Relaxed structures: P42/mnm GeO2(101) on Pmc21 AlInN2(010) [wurtzite (10-10)]

3 cells of GeO2(101) on 4 of AlInN2(010), with [10-1] along [001]; the film is strained by +2.1% and −0.4% in the plane and −0.4% along its normal. The learned potential PET-MAD placed the film on the substrate, for up to three pairs of terminations. DFT then relaxed up to 6 Å on each side of the interface, with the rest of the substrate held and the rest of the film rigid, and the same atoms of each slab alone.

The strained slab of P42/mnm GeO2(101) alone (48 Ge and 96 O atoms), relaxed in r2SCAN+rVV10:
144
Lattice="0 5.3682 0 -13.1522 0 0 0 0 32" pbc="T T F"
O -9.768 1.748 6.712
O -5.383 1.746 6.712
O -1.003 1.749 6.709
O -10.482 4.434 6.708
O -6.103 4.429 6.705
O -1.716 4.431 6.705
Ge -9.494 0.271 7.602
Ge -5.113 0.269 7.599
Ge -0.726 0.269 7.598
Ge -10.762 2.956 7.6
Ge -6.376 2.951 7.598
Ge -1.993 2.956 7.596
O -11.997 1.877 8.296
O -7.615 1.876 8.294
O -3.234 1.876 8.291
O -12.644 4.559 8.299
O -8.256 4.557 8.3
O -3.877 4.556 8.295
O -10.013 0.524 9.316
O -5.631 0.521 9.314
O -1.249 0.52 9.313
O -10.236 3.201 9.314
O -5.856 3.197 9.31
O -1.471 3.198 9.311
Ge -11.277 1.77 10.019
Ge -6.892 1.77 10.015
Ge -2.511 1.767 10.016
Ge -8.984 4.454 10.021
Ge -4.602 4.45 10.015
Ge -0.215 4.453 10.019
O -12.13 0.273 10.77
O -7.747 0.274 10.769
O -3.37 0.27 10.773
O -12.511 2.96 10.771
O -8.125 2.961 10.771
O -3.74 2.961 10.772
O -10.358 1.679 11.668
O -5.978 1.68 11.666
O -1.596 1.681 11.665
O -9.902 4.357 11.669
O -5.513 4.363 11.664
O -1.134 4.361 11.671
Ge -11.225 0.182 12.412
Ge -6.841 0.182 12.412
Ge -2.457 0.182 12.412
Ge -9.033 2.866 12.411
Ge -4.649 2.866 12.411
Ge -0.265 2.866 12.411
O -12.579 1.327 13.136
O -8.195 1.327 13.136
O -3.811 1.327 13.136
O -12.063 4.011 13.136
O -7.679 4.011 13.136
O -3.295 4.011 13.136
O -10.387 0.114 14.083
O -6.003 0.114 14.083
O -1.619 0.114 14.083
O -9.871 2.798 14.082
O -5.487 2.798 14.082
O -1.103 2.798 14.082
Ge -9.033 1.259 14.807
Ge -4.649 1.259 14.807
Ge -0.265 1.259 14.807
Ge -11.225 3.943 14.808
Ge -6.841 3.943 14.808
Ge -2.457 3.943 14.808
O -12.063 2.404 15.533
O -7.679 2.404 15.533
O -3.295 2.404 15.533
O -12.579 5.088 15.532
O -8.195 5.088 15.532
O -3.811 5.088 15.532
O -9.871 1.191 16.479
O -5.487 1.191 16.479
O -1.103 1.191 16.479
O -10.387 3.876 16.479
O -6.003 3.876 16.479
O -1.619 3.876 16.479
Ge -11.225 2.337 17.205
Ge -6.841 2.337 17.205
Ge -2.457 2.337 17.205
Ge -9.033 5.021 17.203
Ge -4.649 5.021 17.203
Ge -0.265 5.021 17.203
O -12.063 0.797 17.929
O -7.679 0.797 17.929
O -3.295 0.797 17.929
O -12.579 3.482 17.928
O -8.195 3.482 17.928
O -3.811 3.482 17.928
O -10.387 2.269 18.875
O -6.003 2.269 18.875
O -1.619 2.269 18.875
O -9.871 4.953 18.875
O -5.487 4.953 18.875
O -1.103 4.953 18.875
Ge -11.225 0.73 19.601
Ge -6.841 0.73 19.601
Ge -2.457 0.73 19.601
Ge -9.033 3.414 19.599
Ge -4.649 3.414 19.599
Ge -0.265 3.414 19.599
O -12.557 1.915 20.344
O -8.173 1.915 20.344
O -3.789 1.915 20.344
O -12.084 4.599 20.344
O -7.7 4.599 20.344
O -3.316 4.599 20.344
O -10.321 0.641 21.241
O -5.937 0.641 21.241
O -1.553 0.641 21.241
O -9.936 3.326 21.242
O -5.552 3.326 21.242
O -1.168 3.326 21.242
Ge -9.083 1.83 21.997
Ge -4.699 1.83 21.997
Ge -0.315 1.83 21.997
Ge -11.174 4.515 21.998
Ge -6.79 4.515 21.998
Ge -2.406 4.515 21.998
O -12.441 0.389 22.698
O -8.057 0.389 22.698
O -3.673 0.389 22.698
O -12.2 3.074 22.698
O -7.816 3.074 22.698
O -3.432 3.074 22.698
O -9.805 1.731 23.712
O -5.421 1.731 23.712
O -1.037 1.731 23.712
O -10.453 4.417 23.715
O -6.069 4.417 23.715
O -1.685 4.417 23.715
Ge -12.95 0.656 24.418
Ge -8.566 0.656 24.418
Ge -4.182 0.656 24.418
Ge -11.694 3.341 24.418
Ge -7.31 3.341 24.418
Ge -2.926 3.341 24.418
O -11.959 1.86 25.307
O -7.575 1.86 25.307
O -3.191 1.86 25.307
O -12.681 4.546 25.31
O -8.297 4.546 25.31
O -3.913 4.546 25.31
